Relaxed surfaces of CaS2Tl2 (R-3m)

Miller indices refer to the conventional cell with roughly a = 4.0 Å, c = 28.4 Å. A slab's termination, or an adsorbate's site, needn't be the most stable one. Unless it was free, the lattice is the bulk crystal's, which may come from another functional.

A (0001) slab (2 Ca, 4 S and 4 Tl atoms), relaxed in r2SCAN+rVV10:
10
Lattice="4.0527 0 0 -2.0264 3.5098 0 0 0 31.3246" pbc="T T F"
Tl 0 0 7.493
S 2.026 1.17 9.245
Ca 0 2.34 10.846
S 0 0 12.447
Tl 2.026 1.17 14.184
Tl 0 2.34 17.14
S 0 0 18.878
Ca 2.026 1.17 20.479
S 0 2.34 22.079
Tl 0 0 23.832
